Relaxed surfaces of PbZr36Ni11N12 (Pmm2)

Miller indices refer to the conventional cell with roughly a = 10.0 Å, b = 8.8 Å, c = 11.2 Å. A slab's termination, or an adsorbate's site, needn't be the most stable one. Unless it was free, the lattice is the bulk crystal's, which may come from another functional.

A (101) slab (24 N, 22 Ni, 2 Pb and 72 Zr atoms), relaxed in r2SCAN with the first 40 atoms held:
120
Lattice="8.8281 0 0 0 14.9768 0 0 0 28.6666" pbc="T T F"
Ni 0 3.233 12.471
Ni 0 10.74 12.516
Zr 0 0.571 12.577
Zr 0 8.029 12.604
Zr 1.773 12.798 12.699
Zr 7.055 12.798 12.699
Zr 1.688 5.285 12.861
Zr 7.14 5.285 12.861
N 2.195 0.017 13.072
N 6.633 0.017 13.072
N 2.218 7.487 13.088
N 6.61 7.487 13.088
Zr 2.759 2.224 13.331
Zr 6.069 2.224 13.331
Zr 2.744 9.681 13.353
Zr 6.084 9.681 13.353
Zr 4.414 6.95 13.567
Zr 4.414 14.439 13.566
Ni 4.414 4.3 13.727
Ni 4.414 11.756 13.718
Ni 0 5.411 14.94
Pb 0 12.848 14.986
Zr 0 2.778 15.077
Zr 0 10.014 15.134
Zr 1.773 0.138 15.295
Zr 7.055 0.138 15.295
Zr 1.688 7.462 15.301
Zr 7.14 7.462 15.301
N 2.205 2.255 15.568
N 6.623 2.255 15.568
N 2.221 9.679 15.586
N 6.607 9.679 15.586
Zr 2.746 4.421 15.823
Zr 6.082 4.421 15.823
Zr 2.758 11.88 15.85
Zr 6.07 11.88 15.85
Zr 4.414 1.713 16.056
Zr 4.414 9.155 16.059
Ni 4.414 6.491 16.182
Ni 4.414 13.984 16.215
Pb 0 6.183 6.933
Ni 0 13.728 7.724
Zr 0 3.433 7.822
Zr 0 11.118 7.813
Zr 1.71 0.846 8.01
Zr 7.118 0.846 8.01
Zr 1.691 8.462 8.014
Zr 7.137 8.462 8.014
N 2.195 10.544 8.139
N 6.633 10.544 8.139
N 2.206 2.998 8.167
N 6.622 2.998 8.167
Zr 2.711 5.189 8.464
Zr 6.118 5.189 8.464
Zr 2.741 12.705 8.467
Zr 6.087 12.705 8.467
Zr 4.414 2.525 8.703
Zr 4.414 10.029 8.698
Ni 4.414 14.796 8.713
Ni 4.414 7.331 8.759
Ni 0 0.921 9.862
Ni 0 8.445 9.904
Zr 0 13.246 10.124
Zr 0 5.738 10.161
Zr 1.662 3.042 10.428
Zr 7.166 3.042 10.428
Zr 1.662 10.537 10.435
Zr 7.166 10.537 10.435
N 2.223 5.24 10.625
N 6.605 5.24 10.625
N 2.231 12.749 10.577
N 6.597 12.749 10.577
Zr 2.758 0.003 10.853
Zr 6.07 0.003 10.853
Zr 2.744 7.454 10.867
Zr 6.084 7.454 10.867
Zr 4.414 4.694 11.104
Zr 4.414 12.172 11.083
Ni 4.414 2.04 11.24
Ni 4.414 9.493 11.249
Ni 0 0.147 17.382
Ni 0 7.656 17.394
Zr 0 5.013 17.535
Zr 1.664 2.233 17.791
Zr 7.164 2.233 17.791
Zr 1.676 9.687 17.818
Zr 7.152 9.687 17.818
Zr 0 12.423 17.789
N 2.184 4.452 18.03
N 6.644 4.452 18.03
N 2.204 11.906 18.069
N 6.624 11.906 18.069
Zr 2.752 6.66 18.242
Zr 6.076 6.66 18.242
Zr 2.739 14.138 18.25
Zr 6.089 14.138 18.25
Zr 4.414 3.959 18.485
Zr 4.414 11.43 18.506
Ni 4.414 1.263 18.781
Ni 4.414 8.761 18.8
Ni 0 2.367 19.921
Zr 0 7.17 19.975
Ni 0 9.881 19.956
Zr 0 14.646 19.971
Zr 1.681 4.478 20.163
Zr 7.147 4.478 20.163
Zr 1.723 11.949 20.238
Zr 7.105 11.949 20.238
N 2.217 6.633 20.527
N 6.611 6.633 20.527
N 2.226 14.137 20.539
N 6.602 14.137 20.539
Zr 2.744 1.302 20.652
Zr 6.085 1.302 20.652
Zr 2.746 8.77 20.679
Zr 6.082 8.77 20.679
Ni 4.414 3.431 20.882
Zr 4.414 6.078 20.856
Ni 4.414 10.922 20.921
Zr 4.414 13.585 20.87

A (101) slab (24 N, 22 Ni, 2 Pb and 72 Zr atoms), relaxed in r2SCAN with the first 40 atoms held:
120
Lattice="8.8281 0 0 0 14.9768 0 0 0 28.7339" pbc="T T F"
Ni 0 13.749 12.519
Pb 0 6.209 12.565
Zr 0 3.375 12.713
Zr 0 11.116 12.656
Zr 1.688 0.823 12.88
Zr 7.14 0.823 12.88
Zr 1.773 8.476 12.874
Zr 7.055 8.476 12.874
N 2.205 10.592 13.147
N 6.623 10.592 13.147
N 2.221 3.04 13.165
N 6.607 3.04 13.165
Zr 2.758 5.241 13.429
Zr 6.07 5.241 13.429
Zr 2.746 12.759 13.402
Zr 6.082 12.759 13.402
Zr 4.414 2.516 13.638
Zr 4.414 10.051 13.635
Ni 4.414 7.345 13.794
Ni 4.414 14.828 13.761
Ni 0 8.424 14.94
Ni 0 0.978 14.964
Zr 0 13.314 15.12
Zr 1.664 3.049 15.385
Zr 7.164 3.049 15.385
Zr 0 5.74 15.364
Zr 1.649 10.556 15.368
Zr 7.179 10.556 15.368
N 2.221 5.253 15.645
N 6.607 5.253 15.645
N 2.205 12.767 15.584
N 6.623 12.767 15.584
Zr 2.759 0.009 15.868
Zr 6.069 0.009 15.868
Zr 2.744 7.472 15.897
Zr 6.084 7.472 15.897
Zr 4.414 4.724 16.112
Zr 4.414 12.221 16.066
Ni 4.414 2.072 16.256
Ni 4.414 9.537 16.278
Ni 0 1.841 7.826
Zr 0 6.69 7.781
Ni 0 9.351 7.827
Zr 0 14.184 7.843
Zr 1.655 3.957 8.032
Zr 7.173 3.957 8.032
Zr 1.665 11.484 8.031
Zr 7.163 11.484 8.031
N 2.18 6.125 8.104
N 6.648 6.125 8.104
N 2.188 13.625 8.181
N 6.64 13.625 8.181
Zr 2.74 0.808 8.548
Zr 6.088 0.808 8.548
Zr 2.746 8.334 8.501
Zr 6.082 8.334 8.501
Zr 4.414 5.64 8.635
Zr 4.414 13.101 8.715
Ni 4.414 2.943 8.838
Ni 4.414 10.426 8.772
Ni 0 4.005 9.93
Ni 0 11.476 9.911
Zr 0 1.319 10.237
Zr 0 8.819 10.203
Zr 1.783 6.117 10.316
Zr 7.045 6.117 10.316
Zr 1.663 13.587 10.46
Zr 7.166 13.587 10.46
N 2.224 8.332 10.65
N 6.604 8.332 10.65
N 2.235 0.815 10.673
N 6.593 0.815 10.673
Zr 2.728 3.04 10.93
Zr 6.1 3.04 10.93
Zr 2.752 10.562 10.894
Zr 6.076 10.562 10.894
Zr 4.414 0.26 11.169
Ni 4.414 5.068 11.216
Zr 4.414 7.748 11.168
Ni 4.414 12.596 11.281
Zr 0 0.643 17.545
Ni 0 3.295 17.497
Ni 0 10.738 17.479
Zr 0 8.037 17.572
Zr 1.657 12.795 17.821
Zr 7.171 12.795 17.821
Zr 1.697 5.285 17.883
Zr 7.132 5.285 17.883
N 2.174 0.038 18.072
N 6.654 0.038 18.072
N 2.193 7.511 18.099
N 6.635 7.511 18.099
Zr 2.759 2.261 18.28
Zr 6.069 2.261 18.28
Zr 2.744 9.717 18.288
Zr 6.084 9.717 18.288
Zr 4.414 7.012 18.54
Zr 4.414 14.505 18.536
Ni 4.414 11.819 18.79
Ni 4.414 4.359 18.855
Zr 0 2.778 20.039
Ni 0 5.419 19.971
Zr 0 10.123 20.034
Zr 1.727 0.164 20.197
Zr 7.102 0.164 20.197
Zr 1.686 7.509 20.228
Zr 7.143 7.509 20.228
N 2.244 9.662 20.545
N 6.584 9.662 20.545
N 2.225 2.258 20.581
N 6.603 2.258 20.581
Zr 2.745 4.388 20.735
Zr 6.083 4.388 20.735
Zr 2.785 11.807 20.714
Zr 6.043 11.807 20.714
Zr 4.414 1.705 20.911
Ni 4.414 6.499 20.945
Zr 4.414 9.125 20.922
Ni 4.414 14.022 20.936
Pb 0 12.876 21.049

A (011) slab (24 N, 22 Ni, 2 Pb and 72 Zr atoms), relaxed in r2SCAN with the first 48 atoms held:
120
Lattice="9.9716 0 0 0 14.241 0 0 0 28.0689" pbc="T T F"
Zr 0 7.019 11.831
Zr 3.327 7.011 11.806
Zr 6.644 7.011 11.806
N 0 1.343 12.285
N 3.353 1.343 12.272
N 6.619 1.343 12.272
Ni 1.673 4.952 12.307
Ni 4.986 4.966 12.319
Ni 8.298 4.952 12.307
N 1.662 8.503 12.318
N 4.986 8.484 12.299
N 8.31 8.503 12.318
Ni 1.693 12.027 12.272
Ni 4.986 12.041 12.283
Ni 8.278 12.027 12.272
Zr 0 10.003 12.794
Zr 3.35 9.983 12.808
Zr 6.621 9.983 12.808
Zr 1.74 2.172 13.477
Zr 8.232 2.172 13.477
Zr 0 13.641 13.547
Zr 4.986 2.181 13.642
Zr 3.335 13.655 13.558
Zr 6.636 13.655 13.558
Zr 3.327 4.941 14.427
Zr 6.644 4.941 14.427
Zr 0 4.967 14.429
Zr 1.658 7.698 14.477
Zr 4.986 7.687 14.468
Zr 8.314 7.698 14.477
Zr 1.664 11.356 15.258
Zr 4.986 11.38 15.26
Zr 8.308 11.356 15.258
Ni 3.247 2.183 15.745
Ni 6.725 2.183 15.745
N 4.986 5.761 15.746
N 0 12.863 15.729
N 3.353 12.85 15.732
N 6.619 12.85 15.732
Pb 0 2.239 15.79
N 1.662 5.784 15.76
N 8.31 5.784 15.76
Ni 0 9.325 15.763
Ni 3.341 9.322 15.76
Ni 6.631 9.322 15.76
Zr 4.986 0.136 16.23
Zr 1.74 14.214 16.26
Zr 8.232 14.214 16.26
Zr 0 10.623 7.607
Zr 3.319 10.429 7.708
Zr 6.653 10.429 7.708
Zr 4.986 13.184 7.689
Zr 1.674 13.254 7.718
Zr 8.297 13.254 7.718
Pb 0 7.75 8.111
Zr 1.658 2.616 8.408
Zr 8.314 2.616 8.408
Zr 4.986 2.662 8.386
Ni 0 0.565 8.837
Ni 3.358 0.567 8.832
Ni 6.614 0.567 8.832
N 0 4.066 8.812
N 3.324 4.107 8.772
N 6.647 4.107 8.772
N 4.986 11.245 8.84
N 1.661 11.283 8.845
N 8.311 11.283 8.845
Ni 3.389 7.804 8.966
Ni 6.582 7.804 8.966
Zr 1.705 5.513 9.305
Zr 8.267 5.513 9.305
Zr 4.986 5.604 9.339
Zr 4.986 9.342 10.186
Zr 1.673 9.362 10.187
Zr 8.299 9.362 10.187
Zr 0 12.08 10.218
Zr 3.332 12.092 10.193
Zr 6.64 12.092 10.193
Zr 1.663 0.544 10.933
Zr 8.309 0.544 10.933
Zr 4.986 0.558 10.952
Zr 0 3.313 11.027
Zr 3.343 3.302 11.001
Zr 6.628 3.302 11.001
Zr 4.986 3.798 17.02
Zr 0 6.601 17.113
Zr 3.355 6.6 17.091
Zr 6.617 6.6 17.091
Zr 1.778 3.979 17.164
Zr 8.193 3.979 17.164
Zr 1.663 9.286 17.852
Zr 4.986 9.282 17.856
Zr 8.308 9.286 17.852
Zr 0 12.045 17.879
Zr 3.338 12.023 17.883
Zr 6.633 12.023 17.883
Zr 3.324 1.534 18.743
Zr 6.647 1.534 18.743
Zr 0 1.54 18.756
Ni 4.986 13.547 19.122
Ni 1.669 13.551 19.108
Ni 8.303 13.551 19.108
Ni 1.687 6.565 19.206
Ni 4.986 6.575 19.214
Ni 8.285 6.565 19.206
N 0 10.132 19.207
N 3.324 10.118 19.208
N 6.648 10.118 19.208
N 1.66 3.013 19.303
N 4.986 3.002 19.285
N 8.311 3.013 19.303
Zr 0 4.495 19.672
Zr 3.358 4.482 19.689
Zr 6.613 4.482 19.689
Zr 0 8.153 20.319
Zr 3.326 8.168 20.344
Zr 6.646 8.168 20.344
Zr 1.665 10.938 20.346
Zr 8.306 10.938 20.346
Zr 4.986 10.941 20.353

A (010) slab (24 N, 22 Ni, 2 Pb and 72 Zr atoms), relaxed in r2SCAN with the first 60 atoms held:
120
Lattice="9.9716 0 0 0 11.1745 0 0 0 31.007" pbc="T T F"
Zr 3.327 4.129 11.935
Zr 6.644 4.129 11.935
Zr 0 4.15 11.921
Zr 1.664 9.678 11.92
Zr 4.986 9.698 11.933
Zr 8.308 9.678 11.92
N 1.662 5.617 12.458
N 4.986 5.59 12.461
N 8.31 5.617 12.458
N 3.353 11.144 12.474
N 6.619 11.144 12.474
N 0 11.152 12.484
Zr 1.74 1.367 12.906
Zr 8.232 1.367 12.906
Zr 4.986 1.476 13.03
Zr 0 7.089 13.015
Zr 3.35 7.081 12.991
Zr 6.621 7.081 12.991
Ni 3.247 2.782 14.679
Ni 6.725 2.782 14.679
Pb 0 2.853 14.679
Zr 4.986 4.863 14.679
Zr 1.776 5.066 14.679
Zr 8.195 5.066 14.679
Ni 1.693 8.353 14.679
Ni 4.986 8.371 14.679
Ni 8.278 8.353 14.679
Zr 0 10.41 14.679
Zr 3.335 10.427 14.679
Zr 6.636 10.427 14.679
Zr 4.986 1.476 16.328
Zr 0 7.089 16.343
Zr 3.35 7.081 16.367
Zr 6.621 7.081 16.367
Zr 1.74 1.367 16.452
Zr 8.232 1.367 16.452
N 1.662 5.617 16.9
N 4.986 5.59 16.896
N 8.31 5.617 16.9
N 3.353 11.144 16.884
N 6.619 11.144 16.884
N 0 11.152 16.874
Zr 3.327 4.129 17.423
Zr 6.644 4.129 17.423
Zr 0 4.15 17.437
Zr 1.664 9.678 17.438
Zr 4.986 9.698 17.425
Zr 8.308 9.678 17.438
Zr 0 0.721 19.093
Zr 3.356 0.698 19.093
Zr 6.615 0.698 19.093
Ni 1.673 2.823 19.093
Ni 4.986 2.842 19.093
Ni 8.298 2.823 19.093
Zr 1.658 6.323 19.093
Zr 4.986 6.309 19.093
Zr 8.314 6.323 19.093
Ni 0 8.397 19.093
Ni 3.341 8.392 19.093
Ni 6.631 8.392 19.093
Zr 1.664 1.534 7.725
Zr 4.986 1.535 7.71
Zr 8.307 1.534 7.725
Zr 0 7.124 7.712
Zr 3.323 7.118 7.712
Zr 6.649 7.118 7.712
N 0 0.17 8.023
N 3.323 0.167 8.008
N 6.649 0.167 8.008
N 1.662 5.757 8.026
N 4.986 5.752 8.026
N 8.31 5.757 8.026
Zr 1.663 9.841 8.533
Zr 4.986 9.843 8.53
Zr 8.309 9.841 8.533
Zr 0 4.263 8.551
Zr 3.323 4.253 8.557
Zr 6.649 4.253 8.557
Ni 0 8.504 10.143
Ni 3.333 8.501 10.129
Ni 6.639 8.501 10.129
Ni 1.646 2.924 10.151
Ni 4.986 2.931 10.154
Ni 8.325 2.924 10.151
Zr 3.341 0.75 10.304
Zr 6.631 0.75 10.304
Zr 0 0.751 10.321
Zr 1.663 6.367 10.319
Zr 4.986 6.357 10.314
Zr 8.309 6.367 10.319
Zr 1.666 9.694 20.741
Zr 8.306 9.694 20.741
Zr 0 4.123 20.758
Zr 3.314 4.116 20.753
Zr 6.658 4.116 20.753
Zr 4.986 9.714 20.767
N 1.659 5.605 21.257
N 4.986 5.583 21.262
N 8.313 5.605 21.257
N 0 11.167 21.277
N 3.333 11.17 21.275
N 6.639 11.17 21.275
Zr 1.693 1.424 21.788
Zr 8.278 1.424 21.788
Zr 0 7.113 21.825
Zr 3.35 7.091 21.798
Zr 6.622 7.091 21.798
Zr 4.986 1.514 21.851
Ni 3.197 2.986 23.244
Ni 6.774 2.986 23.244
Zr 4.986 4.886 23.337
Ni 1.71 8.474 23.29
Ni 4.986 8.536 23.284
Ni 8.261 8.474 23.29
Zr 0 10.433 23.35
Zr 1.687 5.13 23.371
Zr 8.284 5.13 23.371
Zr 3.325 10.502 23.368
Zr 6.646 10.502 23.368
Pb 0 2.674 24.048
